Relaxed structures from a DFT study of these cases:
- a 2-atom Ir cluster on a free monolayer of MoS2, with one top S in 16 missing
- a single Ir adatom on a free monolayer of MoS2, with one top S in 16 missing
- a 3-atom Ir cluster on a free monolayer of MoS2, with one top S in 16 missing
- a 4-atom Ir cluster on a free monolayer of MoS2, with one top S in 16 missing
- a 5-atom Ir cluster on a free monolayer of MoS2, with one top S in 16 missing
- a 6-atom Ir cluster on a free monolayer of MoS2, with one top S in 16 missing

They can include metastable forms and reference structures, such as a clean host or a free molecule. Learned potentials proposed many of the starting structures, and made any amorphous part.

A slab (Ir4Mo16S31, net moment 2 μB), relaxed in r2SCAN+rVV10 with the first atom held:
51
Lattice="12.6927 0 0 -6.3464 10.9922 0 0 0 21.7" pbc="T T F"
S 1.587 0.916 2.052
S 4.776 0.9 2.005
S 7.916 0.899 2.006
S 3.169 3.693 2.027
S 6.345 3.679 2.017
S 9.52 3.692 2.028
S 4.742 6.429 2.033
S 7.948 6.428 2.032
S -0.001 9.146 2.047
S 11.104 0.915 2.053
S -0.001 3.643 2.08
S -1.584 6.398 2.061
S 1.582 6.398 2.062
S -3.171 9.153 2.051
S 3.17 9.153 2.053
S 6.345 9.179 2.201
Mo -0.001 1.812 3.594
Mo 6.345 1.837 3.569
Mo 3.226 1.856 3.571
Mo 9.465 1.856 3.572
Mo -1.599 4.569 3.624
Mo 1.596 4.569 3.625
Mo 4.773 4.586 3.586
Mo 7.916 4.586 3.586
Mo -3.164 7.329 3.622
Mo -0.002 7.321 3.613
Mo 3.161 7.329 3.624
Mo 6.345 7.256 3.597
Mo -4.691 10.112 3.623
Mo -1.574 10.082 3.601
Mo 1.572 10.082 3.602
Mo 4.689 10.111 3.625
S 4.795 0.931 5.139
S 7.895 0.931 5.14
S 3.206 3.665 5.146
S 6.344 3.663 5.141
S 9.483 3.667 5.146
S 1.791 0.948 5.207
S 10.898 0.948 5.21
S -0.002 3.642 5.249
S -1.574 6.403 5.171
S 1.57 6.404 5.172
S 4.701 6.408 5.207
S 7.99 6.408 5.207
S -3.151 9.147 5.209
S 3.148 9.147 5.21
S -0.002 9.164 5.157
Ir 6.345 7.918 5.984
Ir -0.001 1.517 6.308
Ir -5.085 10.027 6.281
Ir 5.084 10.027 6.284

A slab (Ir4Mo16S31), relaxed in r2SCAN+rVV10 with the first atom held:
51
Lattice="12.6927 0 0 -6.3464 10.9922 0 0 0 21.7" pbc="T T F"
S 1.587 0.916 2.052
S 6.345 9.159 1.956
S 4.766 0.919 2.08
S 7.925 0.918 2.08
S 11.103 0.916 2.053
S -0.001 3.662 2.078
S 3.177 3.66 2.082
S 6.345 3.654 2.08
S 9.514 3.66 2.083
S -1.588 6.411 2.078
S 1.586 6.411 2.078
S 4.758 6.408 2.052
S 7.933 6.408 2.053
S -3.172 9.159 2.053
S -0.001 9.164 2.083
S 3.17 9.16 2.053
Mo 6.345 7.389 3.528
Mo -4.815 10.044 3.528
Mo 4.812 10.044 3.528
Mo -0.001 1.806 3.623
Mo 3.189 1.819 3.634
Mo 9.502 1.819 3.635
Mo -1.593 4.576 3.636
Mo 1.59 4.576 3.636
Mo 4.777 4.57 3.635
Mo 7.913 4.57 3.635
Mo -3.196 7.339 3.624
Mo -0.001 7.333 3.636
Mo 3.194 7.339 3.624
Mo -1.589 10.095 3.635
Mo 1.587 10.095 3.635
Mo 6.346 1.83 3.651
S 1.567 0.872 5.189
S 4.757 0.914 5.206
S 7.933 0.914 5.207
S 11.123 0.871 5.189
S -0.001 3.653 5.178
S 3.178 3.659 5.187
S 6.345 3.664 5.206
S 9.512 3.659 5.188
S -1.596 6.416 5.179
S 1.594 6.416 5.178
S 4.787 6.448 5.189
S 7.903 6.448 5.19
S -3.221 9.165 5.19
S -0.001 9.166 5.188
S 3.219 9.165 5.189
Ir 6.344 7.67 6.292
Ir -5.058 9.904 6.292
Ir 5.055 9.904 6.294
Ir 6.345 9.159 8.203

A slab (Ir4Mo16S31), relaxed in PBEsol with the first atom held:
51
Lattice="12.6927 0 0 -6.3464 10.9922 0 0 0 21.7" pbc="T T F"
S 1.587 0.916 2.052
S 4.762 0.888 2.031
S 7.895 0.888 2.031
S 3.16 3.706 2.045
S 6.328 3.681 2.049
S 9.496 3.706 2.045
S 11.07 0.915 2.052
S -0.018 3.651 2.089
S -1.599 6.389 2.095
S 1.563 6.388 2.095
S 4.722 6.421 2.058
S 7.935 6.421 2.058
S -3.165 9.136 2.07
S -0.018 9.136 2.077
S 3.129 9.136 2.071
S 6.328 9.174 2.235
Mo -0.018 1.814 3.578
Mo 6.329 1.833 3.581
Mo 3.204 1.875 3.573
Mo 9.453 1.875 3.573
Mo -1.623 4.549 3.642
Mo 1.587 4.549 3.643
Mo 4.758 4.585 3.611
Mo 7.899 4.585 3.611
Mo -3.179 7.323 3.643
Mo -0.018 7.312 3.64
Mo 3.143 7.322 3.643
Mo 6.329 7.254 3.609
Mo -4.675 10.103 3.625
Mo -1.588 10.065 3.628
Mo 1.552 10.065 3.628
Mo 4.639 10.103 3.625
S 4.769 0.935 5.136
S 7.889 0.935 5.136
S 1.78 0.921 5.16
S 10.877 0.921 5.16
S -0.019 3.567 5.223
S 3.193 3.658 5.165
S 6.328 3.653 5.154
S 9.464 3.659 5.165
S -1.593 6.384 5.179
S 1.557 6.385 5.18
S 4.686 6.411 5.228
S 7.971 6.411 5.228
S -3.168 9.134 5.221
S 3.133 9.133 5.221
S -0.018 9.155 5.182
Ir 6.329 7.939 5.976
Ir -0.017 1.442 6.285
Ir -5.081 10.017 6.294
Ir 5.045 10.016 6.294

A slab (Ir4Mo16S31), relaxed in rev-vdW-DF2 with the first atom held:
51
Lattice="12.6927 0 0 -6.3464 10.9922 0 0 0 21.7" pbc="T T F"
S 1.587 0.916 2.052
S 4.767 0.898 2.01
S 7.909 0.898 2.009
S 3.17 3.709 2.023
S 6.338 3.688 2.026
S 9.508 3.71 2.024
S 4.74 6.435 2.046
S 7.936 6.435 2.046
S 11.089 0.916 2.051
S -0.01 3.652 2.074
S -1.592 6.397 2.071
S 1.575 6.399 2.07
S -3.169 9.149 2.059
S -0.009 9.146 2.053
S 3.152 9.148 2.059
S 6.338 9.18 2.226
Mo -0.009 1.825 3.6
Mo 6.338 1.842 3.579
Mo 3.212 1.882 3.576
Mo 9.464 1.882 3.575
Mo -1.613 4.56 3.641
Mo 1.597 4.56 3.637
Mo 4.767 4.591 3.61
Mo 7.909 4.591 3.609
Mo -3.17 7.33 3.643
Mo -0.008 7.322 3.634
Mo 3.153 7.33 3.643
Mo 6.338 7.27 3.63
Mo -4.677 10.105 3.649
Mo -1.579 10.074 3.625
Mo 1.562 10.075 3.624
Mo 4.659 10.105 3.648
S 1.788 0.935 5.193
S 4.782 0.942 5.155
S 7.895 0.942 5.155
S 10.889 0.935 5.191
S 3.199 3.668 5.183
S 6.338 3.661 5.171
S 9.475 3.667 5.183
S -1.58 6.396 5.197
S 1.563 6.394 5.196
S -3.144 9.137 5.243
S 3.127 9.137 5.243
S -0.008 9.162 5.197
S -0.006 3.606 5.251
S 4.685 6.406 5.253
S 7.991 6.405 5.253
Ir 6.338 7.942 6.026
Ir -0.008 1.471 6.345
Ir -5.067 10.024 6.356
Ir 5.049 10.023 6.355

A slab (Ir4Mo16S31), relaxed in PBEsol with the first atom held:
51
Lattice="12.6927 0 0 -6.3464 10.9922 0 0 0 21.7" pbc="T T F"
S 1.587 0.916 2.052
S 6.344 9.156 1.963
S 4.765 0.916 2.08
S 7.923 0.916 2.08
S 11.1 0.916 2.051
S -0.003 3.659 2.078
S 3.175 3.657 2.082
S 6.344 3.651 2.08
S 9.512 3.657 2.082
S -1.589 6.408 2.078
S 1.584 6.408 2.078
S 4.755 6.403 2.051
S 7.933 6.403 2.051
S -3.17 9.156 2.051
S -0.003 9.162 2.082
S 3.165 9.156 2.051
Mo 6.344 7.377 3.52
Mo -4.809 10.045 3.521
Mo 4.803 10.045 3.521
Mo -0.003 1.803 3.616
Mo 3.187 1.817 3.628
Mo 6.344 1.828 3.643
Mo 9.501 1.817 3.627
Mo -1.594 4.573 3.628
Mo 1.589 4.573 3.628
Mo 4.774 4.567 3.627
Mo 7.913 4.567 3.627
Mo -3.197 7.336 3.616
Mo -0.002 7.33 3.628
Mo 3.192 7.336 3.615
Mo -1.591 10.091 3.628
Mo 1.585 10.091 3.627
S 1.567 0.868 5.172
S 4.757 0.911 5.19
S 7.931 0.911 5.19
S 11.121 0.868 5.172
S -0.003 3.65 5.162
S 3.178 3.656 5.171
S 6.344 3.661 5.19
S 9.51 3.656 5.171
S -1.598 6.413 5.161
S 1.593 6.413 5.161
S 4.787 6.445 5.172
S 7.901 6.445 5.172
S -3.222 9.163 5.172
S -0.003 9.164 5.171
S 3.217 9.163 5.172
Ir 6.344 7.667 6.264
Ir -5.059 9.9 6.265
Ir 5.054 9.9 6.264
Ir 6.343 9.156 8.173

A slab (Ir4Mo16S31), relaxed in rev-vdW-DF2 with the first atom held:
51
Lattice="12.6927 0 0 -6.3464 10.9922 0 0 0 21.7" pbc="T T F"
S 1.587 0.916 2.052
S 6.345 9.162 1.965
S 4.766 0.922 2.073
S 7.924 0.922 2.073
S 11.103 0.916 2.052
S -0.001 3.664 2.073
S 3.177 3.663 2.075
S 6.345 3.658 2.073
S 9.513 3.663 2.075
S -1.589 6.415 2.073
S 1.587 6.415 2.073
S 4.761 6.414 2.052
S 7.929 6.414 2.052
S -3.175 9.165 2.052
S -0.001 9.168 2.075
S 3.173 9.165 2.052
Mo 6.345 7.391 3.548
Mo -4.813 10.048 3.548
Mo 4.811 10.048 3.548
Mo -0.001 1.81 3.631
Mo 3.19 1.823 3.64
Mo 9.5 1.823 3.64
Mo -1.593 4.579 3.641
Mo 1.59 4.579 3.641
Mo 4.777 4.572 3.64
Mo 7.913 4.572 3.64
Mo -3.196 7.342 3.631
Mo -0.001 7.336 3.641
Mo 3.193 7.342 3.631
Mo -1.589 10.099 3.64
Mo 1.586 10.099 3.64
Mo 6.345 1.834 3.655
S 1.571 0.887 5.211
S 4.758 0.918 5.223
S 7.931 0.918 5.223
S 11.119 0.887 5.211
S -0.001 3.658 5.196
S 3.179 3.662 5.205
S 6.345 3.666 5.223
S 9.511 3.662 5.205
S -1.595 6.418 5.196
S 1.592 6.418 5.196
S 4.778 6.442 5.212
S 7.912 6.442 5.211
S -3.209 9.165 5.211
S -0.001 9.171 5.205
S 3.206 9.165 5.212
Ir 6.345 7.666 6.326
Ir -5.052 9.91 6.325
Ir 5.05 9.91 6.325
Ir 6.345 9.162 8.252

A slab (Ir5Mo16S31, net moment 1 μB), relaxed in r2SCAN+rVV10 with the first atom held:
52
Lattice="12.6927 0 0 -6.3464 10.9922 0 0 0 21.7" pbc="T T F"
S 1.587 0.916 2.052
S 4.752 0.926 2.018
S 7.915 0.938 2.014
S 11.102 0.906 2.017
S -0.006 3.691 1.995
S 3.166 3.695 1.999
S 6.333 3.674 2.002
S 9.525 3.659 2.003
S -1.597 6.433 2.017
S 1.555 6.438 2.008
S 4.734 6.428 1.96
S 7.976 6.394 1.977
S -0.044 9.187 2.03
S 3.124 9.187 2.003
S 6.357 9.156 2.044
S -3.213 9.18 2.059
Mo 4.746 4.619 3.545
Mo 3.152 7.348 3.549
Mo 6.353 7.284 3.499
Mo 9.503 1.838 3.565
Mo 0 1.881 3.567
Mo 3.197 1.88 3.578
Mo 6.331 1.852 3.574
Mo -1.589 4.593 3.562
Mo 1.574 4.606 3.56
Mo 7.937 4.578 3.552
Mo -3.185 7.323 3.586
Mo -0.02 7.349 3.581
Mo 4.72 10.025 3.553
Mo -4.794 10.071 3.599
Mo -1.613 10.106 3.6
Mo 1.539 10.116 3.584
S 11.132 0.88 5.088
S 4.753 0.951 5.147
S 7.911 0.952 5.138
S 1.598 1.086 5.149
S -0.007 3.699 5.13
S 3.178 3.727 5.121
S 6.331 3.696 5.108
S 9.512 3.672 5.119
S -1.591 6.41 5.131
S 1.576 6.43 5.12
S 7.906 6.416 5.097
S 4.776 6.488 5.131
S -0.03 9.18 5.145
S 3.115 9.17 5.122
S -3.168 9.134 5.206
Ir 5.925 8.807 5.576
Ir -4.912 10.166 6.287
Ir 11.91 0.071 7.037
Ir 3.978 9.197 7.101
Ir 1.222 1.503 7.288

A slab (Ir5Mo16S31, net moment 3 μB), relaxed in r2SCAN+rVV10 with the first atom held:
52
Lattice="12.6927 0 0 -6.3464 10.9922 0 0 0 21.7" pbc="T T F"
S 1.587 0.916 2.052
S 4.76 0.874 2.017
S 7.934 0.907 1.999
S 6.375 3.672 2.017
S 11.119 0.922 2.054
S 3.149 3.67 2.055
S 9.555 3.708 2.061
S -1.545 6.38 2.131
S 4.753 6.399 2.052
S 7.976 6.409 2.058
S -3.156 9.112 2.058
S -0.028 9.095 2.061
S 3.167 9.134 2.053
S 6.349 9.15 2.147
S 0.03 3.654 2.154
S 1.603 6.379 2.154
Mo 0.012 1.794 3.625
Mo 3.217 1.839 3.593
Mo 6.348 1.823 3.555
Mo 9.488 1.874 3.582
Mo 4.769 4.526 3.593
Mo 7.944 4.574 3.624
Mo 3.204 7.324 3.625
Mo 6.362 7.272 3.591
Mo -4.71 10.078 3.591
Mo -1.583 10.057 3.624
Mo 1.527 10.071 3.581
Mo 4.727 10.087 3.596
Mo 1.636 4.543 3.719
Mo -1.578 4.552 3.691
Mo -3.156 7.31 3.658
Mo 0.022 7.322 3.691
S 4.799 0.915 5.142
S 7.89 0.932 5.122
S 6.36 3.619 5.142
S 1.758 0.872 5.18
S 10.916 0.893 5.175
S 3.243 3.615 5.202
S 9.494 3.649 5.201
S 4.877 6.273 5.179
S -1.569 6.394 5.231
S 7.945 6.43 5.215
S -3.191 9.128 5.215
S -0.006 9.177 5.201
S 3.092 9.324 5.174
S 0.011 3.586 5.329
S 1.653 6.429 5.329
Ir 6.269 7.771 6.241
Ir -5.189 9.91 6.241
Ir -0.033 1.373 6.351
Ir 3.547 7.574 6.35
Ir 4.998 9.931 6.432

A slab (Ir5Mo16S31, net moment 1 μB), relaxed in r2SCAN+rVV10 with the first atom held:
52
Lattice="12.6927 0 0 -6.3464 10.9922 0 0 0 21.7" pbc="T T F"
S 1.587 0.916 2.052
S 3.116 9.135 1.946
S 7.923 0.947 2.013
S 4.757 0.963 2.01
S 11.104 0.977 2.013
S 3.159 3.662 2.046
S 6.346 3.687 2.043
S -1.591 6.385 2.024
S 1.558 6.383 2.017
S 4.728 6.391 1.988
S 7.936 6.399 2.019
S -0.007 9.146 1.978
S -3.195 9.175 2.031
S 6.33 9.163 1.995
S -0.013 3.657 2.056
S 9.505 3.684 2.053
Mo 3.148 7.327 3.543
Mo 6.316 7.326 3.519
Mo -1.546 10.116 3.53
Mo 1.567 10.076 3.533
Mo 4.7 10.076 3.461
Mo 0.019 1.832 3.614
Mo 3.182 1.835 3.601
Mo 9.493 1.85 3.592
Mo 6.342 1.851 3.586
Mo -1.595 4.578 3.613
Mo 1.573 4.575 3.601
Mo 4.748 4.59 3.589
Mo 7.92 4.59 3.613
Mo -3.166 7.312 3.572
Mo -0.016 7.326 3.568
Mo -4.819 10.076 3.587
S -3.111 9.188 5.022
S 11.099 0.842 5.091
S 4.776 0.919 5.14
S 7.918 0.901 5.126
S 1.578 6.426 5.125
S 4.761 6.476 5.112
S 0.006 9.171 5.106
S 3.171 9.162 5.066
S 1.592 0.874 5.197
S -0.004 3.66 5.17
S 3.172 3.675 5.156
S 6.328 3.677 5.156
S 9.502 3.666 5.167
S -1.588 6.423 5.15
S 7.875 6.503 5.154
Ir 6.182 9.18 5.445
Ir 7.473 7.772 6.992
Ir 5.108 10.916 7.01
Ir -3.229 9.11 7.152
Ir -5.252 10.485 7.153

A slab (Ir5Mo16S31, net moment 1 μB), relaxed in r2SCAN+rVV10 with the first atom held:
52
Lattice="12.6927 0 0 -6.3464 10.9922 0 0 0 21.7" pbc="T T F"
S 1.587 0.916 2.052
S 4.779 0.928 2.13
S 7.887 0.92 2.127
S 11.047 0.927 2.072
S 0.005 3.748 2.113
S 9.499 3.714 2.12
S -1.563 6.423 2.138
S 4.719 6.414 2.149
S 7.948 6.414 2.107
S -3.115 9.14 2.083
S 3.173 3.711 2.154
S 6.329 3.689 2.154
S 1.6 6.428 2.18
S 6.29 9.133 2.184
S 0.015 9.176 2.16
S 3.146 9.157 2.162
Mo -0.07 1.9 3.572
Mo 3.202 1.86 3.627
Mo -4.719 9.998 3.594
Mo 6.34 1.865 3.71
Mo 9.465 1.874 3.654
Mo -1.6 4.6 3.698
Mo 1.585 4.593 3.74
Mo 4.771 4.595 3.727
Mo 7.913 4.603 3.699
Mo -3.154 7.335 3.681
Mo 0.003 7.345 3.719
Mo 6.351 7.278 3.654
Mo 3.173 7.351 3.75
Mo -1.581 10.091 3.705
Mo 1.58 10.11 3.725
Mo 4.701 10.117 3.675
S 1.522 0.847 4.916
S 11.022 0.981 5.185
S 9.499 3.68 5.238
S -3.179 9.156 5.246
S 4.778 0.913 5.317
S 7.925 0.959 5.26
S -0.021 3.663 5.314
S 3.168 3.683 5.341
S 6.35 3.686 5.281
S -1.584 6.422 5.255
S 1.572 6.433 5.288
S 7.998 6.447 5.29
S 4.739 6.456 5.332
S -0.002 9.18 5.269
S 3.193 9.193 5.335
Ir 6.397 8.032 6.019
Ir 2.845 1.637 6.417
Ir 5.119 10.109 6.356
Ir -5.011 10.186 6.401
Ir 0.161 1.595 6.477

A slab (Ir5Mo16S31, net moment 3 μB), relaxed in r2SCAN+rVV10 with the first atom held:
52
Lattice="12.6927 0 0 -6.3464 10.9922 0 0 0 21.7" pbc="T T F"
S 1.587 0.916 2.052
S 4.765 0.908 2.083
S 7.928 0.908 2.083
S 11.107 0.917 2.051
S 3.187 3.643 2.101
S 6.347 3.641 2.094
S 9.507 3.643 2.101
S 0.001 3.657 2.082
S -1.591 6.39 2.083
S 1.592 6.39 2.083
S 4.777 6.396 2.096
S 7.916 6.397 2.096
S -3.164 9.13 2.056
S 0 9.144 2.075
S 3.164 9.13 2.055
S 6.347 9.123 2.064
Mo 0 1.806 3.623
Mo 3.184 1.792 3.646
Mo 9.509 1.793 3.646
Mo -1.591 4.562 3.644
Mo 1.592 4.562 3.645
Mo -3.181 7.318 3.64
Mo 0 7.312 3.633
Mo 3.181 7.317 3.64
Mo 6.346 7.335 3.637
Mo -4.77 10.072 3.555
Mo -1.583 10.076 3.627
Mo 1.583 10.076 3.627
Mo 4.77 10.072 3.554
Mo 6.347 1.812 3.661
Mo 4.788 4.549 3.657
Mo 7.905 4.549 3.657
S 1.548 0.865 5.214
S 4.76 0.887 5.21
S 7.934 0.887 5.21
S 11.145 0.865 5.213
S 0 3.644 5.186
S 3.177 3.633 5.196
S 6.347 3.634 5.229
S 9.516 3.634 5.196
S -1.583 6.399 5.188
S 1.584 6.399 5.188
S 4.754 6.408 5.228
S 7.939 6.408 5.227
S 0.001 9.149 5.182
S -3.206 9.152 5.163
S 3.207 9.153 5.162
Ir -5.093 9.86 6.304
Ir 5.094 9.859 6.304
Ir 6.347 7.564 6.421
Ir 5.164 8.633 8.374
Ir 7.531 8.63 8.375

A slab (Ir5Mo16S31, net moment 1 μB), relaxed in r2SCAN+rVV10 with the first atom held:
52
Lattice="12.6927 0 0 -6.3464 10.9922 0 0 0 21.7" pbc="T T F"
S 1.587 0.916 2.052
S 7.94 6.37 1.933
S 6.31 9.187 1.903
S 11.074 0.913 2.035
S 6.342 3.606 2.045
S 4.664 6.319 1.954
S -3.128 9.117 2.015
S 4.762 0.893 2.076
S 7.927 0.863 2.086
S 3.144 3.609 2.09
S 9.484 3.646 2.062
S -0.005 3.656 2.069
S -1.593 6.395 2.097
S 1.571 6.386 2.118
S 0.027 9.099 2.097
S 3.151 9.106 2.058
Mo 6.307 7.31 3.328
Mo -4.781 10.005 3.504
Mo 4.759 10.036 3.549
Mo -0.041 1.809 3.601
Mo 6.352 1.795 3.635
Mo 9.497 1.81 3.621
Mo -1.616 4.543 3.616
Mo 4.777 4.526 3.595
Mo 7.876 4.605 3.582
Mo -3.265 7.287 3.579
Mo 3.217 7.29 3.623
Mo -1.549 10.058 3.614
Mo 3.182 1.79 3.656
Mo 1.579 4.544 3.656
Mo -0.007 7.295 3.686
Mo 1.603 10.026 3.651
S 1.502 0.805 5.125
S 11.099 0.841 5.149
S 5.011 6.396 5.131
S -3.198 9.143 5.059
S 4.775 0.884 5.198
S 7.944 0.882 5.194
S -0.034 3.627 5.184
S 3.192 3.639 5.189
S 6.367 3.674 5.169
S 9.457 3.692 5.165
S -1.717 6.348 5.172
S 1.627 6.382 5.205
S 0.009 9.134 5.215
S 3.279 9.116 5.173
Ir 6.501 8.973 5.389
Ir 7.455 6.631 5.553
Ir -3.1 6.277 6.948
Ir -4.233 8.647 6.993
Ir -5.425 10.798 6.951
S 7.63 6.766 7.99

A slab (Ir5Mo16S31, net moment 1 μB), relaxed in PBEsol with the first atom held:
52
Lattice="12.6927 0 0 -6.3464 10.9922 0 0 0 21.7" pbc="T T F"
S 1.587 0.916 2.052
S 4.786 0.935 2.118
S 7.886 0.929 2.118
S 11.042 0.939 2.068
S 3.174 3.722 2.139
S 6.331 3.697 2.144
S 9.501 3.725 2.108
S 0.008 3.763 2.102
S -1.555 6.431 2.123
S 4.714 6.416 2.126
S 7.96 6.415 2.084
S -3.102 9.145 2.069
S 0.022 9.187 2.149
S 1.604 6.439 2.167
S 6.287 9.141 2.16
S 3.147 9.17 2.151
Mo -0.078 1.918 3.558
Mo 3.212 1.871 3.608
Mo 9.461 1.888 3.638
Mo 6.355 7.278 3.61
Mo -4.717 9.98 3.57
Mo 6.34 1.873 3.693
Mo -1.598 4.611 3.679
Mo 1.589 4.605 3.72
Mo 4.771 4.606 3.706
Mo 7.916 4.614 3.678
Mo -3.146 7.342 3.656
Mo 0.008 7.355 3.7
Mo 3.178 7.362 3.727
Mo -1.576 10.1 3.687
Mo 1.584 10.12 3.709
Mo 4.705 10.127 3.656
S 1.52 0.848 4.859
S 7.924 0.97 5.236
S 11.005 0.997 5.174
S 9.499 3.694 5.213
S -1.581 6.433 5.227
S -3.174 9.163 5.22
S 0.002 9.188 5.244
S 4.78 0.917 5.296
S -0.015 3.686 5.293
S 3.171 3.688 5.308
S 6.352 3.697 5.252
S 1.578 6.445 5.26
S 4.752 6.474 5.294
S 8.003 6.462 5.255
S 3.205 9.204 5.308
Ir 6.411 8.056 5.955
Ir 5.13 10.123 6.322
Ir 0.149 1.626 6.398
Ir 2.85 1.643 6.363
Ir -4.998 10.204 6.358

A slab (Ir5Mo16S31, net moment 1 μB), relaxed in rev-vdW-DF2 with the first atom held:
52
Lattice="12.6927 0 0 -6.3464 10.9922 0 0 0 21.7" pbc="T T F"
S 1.587 0.916 2.052
S 4.778 0.932 2.105
S 7.89 0.924 2.098
S 11.05 0.925 2.057
S 3.174 3.713 2.127
S 6.332 3.692 2.121
S 9.502 3.718 2.089
S 0.006 3.752 2.087
S -1.562 6.429 2.108
S 1.602 6.433 2.149
S 4.724 6.419 2.118
S 7.947 6.419 2.077
S -3.119 9.149 2.06
S 6.293 9.138 2.147
S 0.016 9.181 2.13
S 3.152 9.165 2.138
Mo -0.075 1.911 3.568
Mo 3.212 1.869 3.624
Mo 9.464 1.88 3.638
Mo 6.353 7.287 3.637
Mo -4.726 9.987 3.594
Mo 6.343 1.869 3.692
Mo -1.599 4.605 3.68
Mo 1.586 4.601 3.723
Mo 4.774 4.599 3.707
Mo 7.914 4.607 3.679
Mo -3.152 7.34 3.663
Mo 0.004 7.35 3.701
Mo 3.175 7.355 3.73
Mo -1.579 10.096 3.689
Mo 1.581 10.114 3.708
Mo 4.712 10.112 3.671
S 1.524 0.854 4.913
S 11.015 0.989 5.186
S 9.499 3.686 5.233
S -1.583 6.427 5.249
S -3.169 9.156 5.246
S 4.792 0.913 5.317
S 7.926 0.964 5.256
S -0.019 3.682 5.312
S 3.173 3.698 5.337
S 6.353 3.691 5.275
S 1.573 6.439 5.282
S 8.005 6.445 5.284
S 4.737 6.455 5.325
S 0 9.184 5.265
S 3.185 9.19 5.332
Ir 6.401 8.035 6.021
Ir 2.861 1.649 6.434
Ir 5.108 10.111 6.379
Ir -5.009 10.19 6.424
Ir 0.156 1.614 6.491

A slab (Ir5Mo16S31, net moment 3 μB), relaxed in PBEsol with the first atom held:
52
Lattice="12.6927 0 0 -6.3464 10.9922 0 0 0 21.7" pbc="T T F"
S 1.587 0.916 2.052
S 4.764 0.906 2.084
S 7.926 0.906 2.084
S 11.103 0.917 2.051
S 3.186 3.639 2.103
S 6.345 3.637 2.095
S 9.504 3.639 2.103
S -0.001 3.655 2.082
S -1.593 6.387 2.084
S 1.591 6.387 2.084
S 4.777 6.392 2.098
S 7.913 6.392 2.099
S -3.163 9.127 2.058
S -0.001 9.141 2.077
S 3.161 9.127 2.057
S 6.346 9.117 2.07
Mo -4.765 10.072 3.549
Mo 4.763 10.072 3.548
Mo -0.001 1.806 3.615
Mo 3.182 1.789 3.641
Mo 9.508 1.789 3.641
Mo -1.592 4.559 3.637
Mo 1.589 4.559 3.637
Mo -3.182 7.313 3.635
Mo -0.001 7.308 3.625
Mo 3.18 7.314 3.635
Mo 6.345 7.324 3.634
Mo -1.585 10.073 3.622
Mo 1.583 10.073 3.622
Mo 6.345 1.809 3.654
Mo 4.787 4.546 3.651
Mo 7.903 4.546 3.652
S 1.545 0.861 5.198
S 4.759 0.884 5.196
S 7.931 0.884 5.196
S 11.145 0.861 5.197
S -0.001 3.642 5.172
S 3.176 3.63 5.181
S 6.345 3.63 5.216
S 9.514 3.63 5.18
S -1.583 6.395 5.173
S 1.581 6.395 5.172
S 4.752 6.403 5.214
S 7.938 6.403 5.214
S -3.208 9.15 5.151
S -0.001 9.146 5.166
S 3.206 9.15 5.15
Ir -5.097 9.858 6.277
Ir 5.094 9.858 6.277
Ir 6.345 7.557 6.396
Ir 5.164 8.627 8.341
Ir 7.528 8.625 8.341

A slab (Ir5Mo16S31, net moment 3 μB), relaxed in rev-vdW-DF2 with the first atom held:
52
Lattice="12.6927 0 0 -6.3464 10.9922 0 0 0 21.7" pbc="T T F"
S 1.587 0.916 2.052
S 4.765 0.914 2.077
S 7.928 0.914 2.077
S 11.106 0.917 2.051
S 3.186 3.647 2.097
S 6.347 3.646 2.088
S 9.506 3.648 2.097
S 0 3.661 2.078
S -1.593 6.395 2.078
S 1.593 6.395 2.078
S 4.782 6.404 2.096
S 7.911 6.404 2.096
S -3.168 9.138 2.056
S 0 9.149 2.07
S 3.168 9.138 2.055
S 6.347 9.127 2.066
Mo 0 1.812 3.631
Mo -3.181 7.322 3.648
Mo 0 7.317 3.639
Mo 3.181 7.322 3.647
Mo -4.772 10.074 3.574
Mo -1.582 10.082 3.634
Mo 1.583 10.082 3.634
Mo 4.772 10.075 3.573
Mo 3.185 1.796 3.654
Mo 6.346 1.817 3.667
Mo 9.508 1.796 3.654
Mo -1.591 4.567 3.651
Mo 1.591 4.567 3.651
Mo 4.789 4.553 3.663
Mo 7.904 4.553 3.664
Mo 6.346 7.342 3.655
S 1.549 0.878 5.237
S 4.761 0.892 5.229
S 7.932 0.892 5.229
S 11.144 0.878 5.236
S 0 3.65 5.205
S 3.178 3.638 5.214
S 6.346 3.638 5.249
S 9.515 3.638 5.214
S -1.582 6.403 5.207
S 1.582 6.403 5.207
S 4.746 6.406 5.249
S 7.947 6.406 5.249
S -3.196 9.154 5.186
S 0 9.154 5.2
S 3.197 9.154 5.186
Ir -5.089 9.867 6.34
Ir 5.09 9.867 6.339
Ir 6.347 7.557 6.457
Ir 5.153 8.627 8.419
Ir 7.54 8.625 8.419

A slab (Ir6Mo16S31), relaxed in r2SCAN+rVV10 with the first atom held:
53
Lattice="12.6927 0 0 -6.3464 10.9922 0 0 0 21.7" pbc="T T F"
S 1.587 0.916 2.052
S 4.771 0.916 2.018
S 7.943 0.9 2.027
S 6.343 3.638 2.018
S 9.556 3.62 2.022
S 7.939 6.392 2.04
S -3.162 9.149 2.04
S 0.045 9.134 2.021
S 11.134 0.867 2.074
S 0.019 3.639 2.059
S 3.18 3.649 2.051
S -1.548 6.379 2.053
S 1.608 6.393 2.059
S 4.75 6.397 2.051
S 3.222 9.145 2.074
S 6.361 9.141 2.182
Mo 0.012 1.821 3.635
Mo 3.197 1.816 3.606
Mo 6.352 1.818 3.592
Mo 9.516 1.798 3.595
Mo -1.574 4.545 3.607
Mo 7.954 4.51 3.557
Mo 1.598 4.563 3.617
Mo 4.776 4.552 3.605
Mo -3.125 7.289 3.587
Mo 0.027 7.319 3.607
Mo 3.179 7.308 3.634
Mo 6.323 7.252 3.625
Mo -4.716 10.119 3.626
Mo -1.524 10.078 3.558
Mo 1.605 10.081 3.593
Mo 4.755 10.069 3.653
S 4.782 0.892 5.147
S 6.369 3.641 5.147
S 9.521 3.619 5.146
S 7.98 6.324 5.074
S -3.083 9.147 5.073
S 0.031 9.166 5.146
S 7.934 0.904 5.156
S 11.102 0.945 5.23
S 1.582 0.95 5.202
S 3.198 3.64 5.159
S 0.01 3.663 5.175
S -1.55 6.381 5.202
S 1.584 6.389 5.174
S 4.719 6.383 5.202
S 3.136 9.134 5.228
Ir 6.227 7.797 6.234
Ir -5.239 9.926 6.233
Ir 5.001 9.924 6.326
Ir 8.187 6.652 7.228
Ir -3.268 8.805 7.226
Ir -2.062 6.679 7.307
